Relaxed structures: Fm-3m CdF2(111) on P21/c XeF4(100)

6 cells of CdF2(111) on 2 of XeF4(100), with [1-21] along [001]; the film is strained by +2.6% and −1.0% in the plane and −0.8% along its normal. The learned potential PET-MAD placed the film on the substrate, for up to three pairs of terminations. DFT then relaxed up to 6 Å on each side of the interface, with the rest of the substrate held and the rest of the film rigid, and the same atoms of each slab alone.

The interface (36 Cd, 152 F and 20 Xe atoms), relaxed in r2SCAN+rVV10:
208
Lattice="0 6.7595 0 -11.2927 0 0 0 0 51.84" pbc="T T F"
F -7.821 0.976 6.824
F -2.175 0.976 6.824
F -6.241 4.386 6.808
F -0.595 4.386 6.808
F -11.223 2.155 8.335
F -5.577 2.155 8.335
F -8.519 5.531 8.354
F -2.873 5.531 8.354
Xe -11.263 4.118 8.643
Xe -5.616 4.118 8.643
Xe -8.483 0.737 8.652
Xe -2.837 0.737 8.652
F -8.43 2.707 8.883
F -2.784 2.707 8.883
F -5.663 6.086 8.89
F -0.017 6.086 8.89
F -9.202 0.497 10.476
F -3.556 0.497 10.476
F -10.56 3.85 10.469
F -4.913 3.85 10.469
F -6.497 1.32 10.944
F -0.85 1.32 10.944
F -7.607 4.682 10.947
F -1.961 4.682 10.947
F -8.582 2.579 12.463
F -2.936 2.579 12.463
F -11.18 5.958 12.463
F -5.534 5.958 12.463
Xe -5.646 1.153 12.723
Xe 0 1.153 12.723
Xe -8.47 4.533 12.723
Xe -2.823 4.533 12.723
F -5.759 3.107 12.983
F -0.113 3.107 12.983
F -8.357 6.487 12.983
F -2.71 6.487 12.983
F -10.401 0.998 14.473
F -4.755 0.998 14.473
F -9.361 4.378 14.473
F -3.715 4.378 14.473
F -7.578 2.05 14.996
F -1.931 2.05 14.996
F -6.538 5.43 14.996
F -0.892 5.43 14.996
F -11.18 3.321 16.486
F -5.534 3.321 16.486
F -8.582 6.701 16.486
F -2.936 6.701 16.486
Xe -8.47 1.895 16.746
Xe -2.823 1.895 16.746
Xe -5.646 5.275 16.746
Xe 0 5.275 16.746
F -5.759 0.469 17.006
F -0.113 0.469 17.006
F -8.357 3.849 17.006
F -2.71 3.849 17.006
F -9.361 1.74 18.496
F -3.715 1.74 18.496
F -10.401 5.12 18.496
F -4.755 5.12 18.496
F -6.538 2.793 19.02
F -0.892 2.793 19.02
F -7.578 6.172 19.02
F -1.931 6.172 19.02
F -11.18 0.683 20.51
F -5.534 0.683 20.51
F -8.582 4.063 20.51
F -2.936 4.063 20.51
Xe -5.646 2.638 20.77
Xe 0 2.638 20.77
Xe -8.47 6.017 20.77
Xe -2.823 6.017 20.77
F -8.357 1.212 21.03
F -2.71 1.212 21.03
F -5.759 4.591 21.03
F -0.113 4.591 21.03
F -4.78 2.447 22.516
F -10.4 2.468 22.508
F -9.343 5.827 22.513
F -3.714 5.852 22.512
F -0.778 0.074 22.934
F -2.044 3.447 22.935
F -7.429 3.35 23.404
F -6.689 6.73 23.4
F -2.833 1.236 24.389
F -11.283 4.618 24.397
Xe -2.748 3.171 24.741
Xe -0.073 6.553 24.741
F -8.569 1.347 24.984
Xe -8.535 3.317 25.022
F -5.545 4.726 24.98
Xe -5.585 6.695 25.017
F -0.139 1.726 25.097
F -5.65 1.895 25.11
F -2.692 5.102 25.101
F -8.467 5.276 25.119
F -3.401 2.824 26.546
F -9.776 3.286 26.544
F -10.714 6.204 26.546
F -4.338 6.659 26.535
F -6.28 1.081 28.002
F -7.825 4.457 28.011
F -2.251 0.926 28.145
F -0.559 4.309 28.149
F -9.835 1.047 28.314
F -4.267 4.424 28.306
Cd -2.368 3.235 28.936
Cd -9.912 3.268 28.943
Cd -6.114 3.296 28.919
Cd -4.191 6.647 28.938
Cd -0.441 6.617 28.939
Cd -7.988 6.679 28.916
F -4.252 2.073 29.619
F -9.848 5.455 29.62
F -0.491 2.134 29.732
F -7.981 2.262 29.714
F -2.32 5.513 29.728
F -6.122 5.64 29.709
F -6.072 3.332 31.22
F -2.387 3.28 31.231
F -8.028 6.713 31.219
F -0.421 6.663 31.234
F -9.887 3.321 31.256
F -4.214 6.7 31.253
Cd -7.993 2.202 31.994
Cd -4.232 2.18 31.989
Cd -0.469 2.175 32.002
Cd -9.871 5.562 31.99
Cd -6.107 5.581 31.992
Cd -2.339 5.554 32
F -6.12 1.068 32.743
F -7.982 4.452 32.742
F -2.336 1.049 32.755
F -9.871 1.069 32.764
F -4.231 4.447 32.762
F -0.475 4.43 32.757
F -7.991 2.231 34.292
F -4.226 2.231 34.292
F -0.462 2.231 34.292
F -9.873 5.61 34.292
F -6.109 5.61 34.292
F -2.344 5.61 34.292
Cd -9.873 1.097 35.058
Cd -6.109 1.097 35.058
Cd -2.344 1.097 35.058
Cd -7.991 4.477 35.058
Cd -4.226 4.477 35.058
Cd -0.462 4.477 35.058
F -9.873 3.344 35.824
F -6.108 3.344 35.824
F -2.344 3.344 35.824
F -7.991 6.724 35.824
F -4.226 6.724 35.824
F -0.462 6.724 35.824
F -9.873 1.104 37.373
F -6.109 1.104 37.373
F -2.344 1.104 37.373
F -7.991 4.484 37.373
F -4.226 4.484 37.373
F -0.462 4.484 37.373
Cd -9.873 3.351 38.139
Cd -6.109 3.351 38.139
Cd -2.344 3.351 38.139
Cd -7.991 6.73 38.139
Cd -4.226 6.73 38.139
Cd -0.462 6.73 38.139
F -7.991 2.218 38.905
F -4.226 2.218 38.905
F -0.462 2.218 38.905
F -9.873 5.597 38.905
F -6.108 5.597 38.905
F -2.344 5.597 38.905
F -7.99 0.004 40.439
F -4.226 0.004 40.439
F -0.462 0.004 40.439
F -9.873 3.384 40.439
F -6.108 3.384 40.439
F -2.344 3.384 40.439
Cd -7.99 2.259 41.208
Cd -4.225 2.259 41.208
Cd -0.461 2.259 41.208
Cd -9.872 5.639 41.208
Cd -6.107 5.639 41.208
Cd -2.343 5.639 41.208
F -9.872 1.133 41.958
F -6.107 1.133 41.958
F -2.343 1.133 41.958
F -7.99 4.513 41.958
F -4.225 4.513 41.958
F -0.461 4.513 41.958
F -7.989 2.297 43.501
F -4.224 2.297 43.501
F -0.46 2.297 43.501
F -9.871 5.676 43.501
F -6.106 5.676 43.501
F -2.342 5.676 43.501
Cd -9.869 1.173 44.282
Cd -6.105 1.173 44.282
Cd -2.341 1.173 44.282
Cd -7.987 4.552 44.282
Cd -4.223 4.552 44.282
Cd -0.459 4.552 44.282
F -7.989 0.076 45.045
F -4.225 0.076 45.045
F -0.461 0.076 45.045
F -9.871 3.455 45.045
F -6.107 3.455 45.045
F -2.343 3.455 45.045

The strained slab of Fm-3m CdF2(111) alone (36 Cd and 72 F atoms), relaxed in r2SCAN+rVV10:
108
Lattice="0 6.7595 0 -11.2927 0 0 0 0 30.24" pbc="T T F"
F -9.87 0.977 6.688
F -6.105 0.977 6.687
F -2.342 0.977 6.687
F -7.987 4.357 6.687
F -4.223 4.356 6.687
F -0.459 4.357 6.687
Cd -9.869 3.259 7.451
Cd -6.105 3.258 7.451
Cd -2.34 3.258 7.451
Cd -7.987 6.638 7.451
Cd -4.223 6.638 7.451
Cd -0.459 6.639 7.451
F -7.987 2.129 8.209
F -4.223 2.129 8.208
F -0.458 2.129 8.209
F -9.87 5.509 8.209
F -6.106 5.509 8.208
F -2.341 5.509 8.209
F -9.87 3.295 9.755
F -6.106 3.295 9.755
F -2.341 3.295 9.755
F -7.989 6.674 9.755
F -4.224 6.674 9.755
F -0.46 6.674 9.755
Cd -7.988 2.168 10.515
Cd -4.224 2.168 10.515
Cd -0.46 2.168 10.515
Cd -9.871 5.548 10.515
Cd -6.106 5.548 10.515
Cd -2.342 5.548 10.515
F -9.87 1.042 11.277
F -6.106 1.042 11.277
F -2.342 1.042 11.277
F -7.989 4.421 11.277
F -4.225 4.421 11.276
F -0.461 4.421 11.277
F -7.989 2.209 12.816
F -4.225 2.209 12.816
F -0.461 2.209 12.816
F -9.871 5.588 12.816
F -6.107 5.588 12.816
F -2.343 5.588 12.816
Cd -9.871 1.076 13.581
Cd -6.107 1.076 13.581
Cd -2.343 1.076 13.581
Cd -7.989 4.455 13.581
Cd -4.225 4.455 13.581
Cd -0.461 4.455 13.581
F -9.871 3.322 14.348
F -6.107 3.322 14.348
F -2.343 3.322 14.348
F -7.989 6.702 14.348
F -4.225 6.702 14.348
F -0.461 6.702 14.348
F -9.871 1.082 15.897
F -6.107 1.082 15.897
F -2.343 1.082 15.897
F -7.989 4.462 15.897
F -4.225 4.462 15.897
F -0.461 4.462 15.897
Cd -9.871 3.329 16.662
Cd -6.107 3.329 16.662
Cd -2.343 3.329 16.662
Cd -7.989 6.709 16.662
Cd -4.225 6.709 16.662
Cd -0.461 6.709 16.662
F -7.989 2.196 17.429
F -4.225 2.196 17.429
F -0.461 2.196 17.429
F -9.871 5.576 17.429
F -6.107 5.576 17.429
F -2.343 5.576 17.429
F -9.871 3.362 18.963
F -6.107 3.362 18.963
F -2.342 3.362 18.963
F -7.989 6.742 18.963
F -4.225 6.742 18.963
F -0.46 6.742 18.963
Cd -7.988 2.237 19.732
Cd -4.224 2.237 19.732
Cd -0.46 2.237 19.732
Cd -9.87 5.617 19.732
Cd -6.106 5.617 19.732
Cd -2.342 5.617 19.732
F -9.87 1.111 20.482
F -6.106 1.111 20.482
F -2.342 1.111 20.482
F -7.988 4.491 20.482
F -4.224 4.491 20.482
F -0.46 4.491 20.482
F -7.987 2.275 22.024
F -4.223 2.275 22.024
F -0.459 2.275 22.024
F -9.869 5.655 22.024
F -6.105 5.655 22.024
F -2.341 5.655 22.024
Cd -9.868 1.151 22.805
Cd -6.104 1.151 22.805
Cd -2.339 1.151 22.805
Cd -7.986 4.53 22.805
Cd -4.221 4.53 22.805
Cd -0.457 4.53 22.805
F -7.988 0.054 23.568
F -4.223 0.054 23.568
F -0.459 0.054 23.568
F -9.87 3.434 23.568
F -6.106 3.434 23.568
F -2.341 3.434 23.568
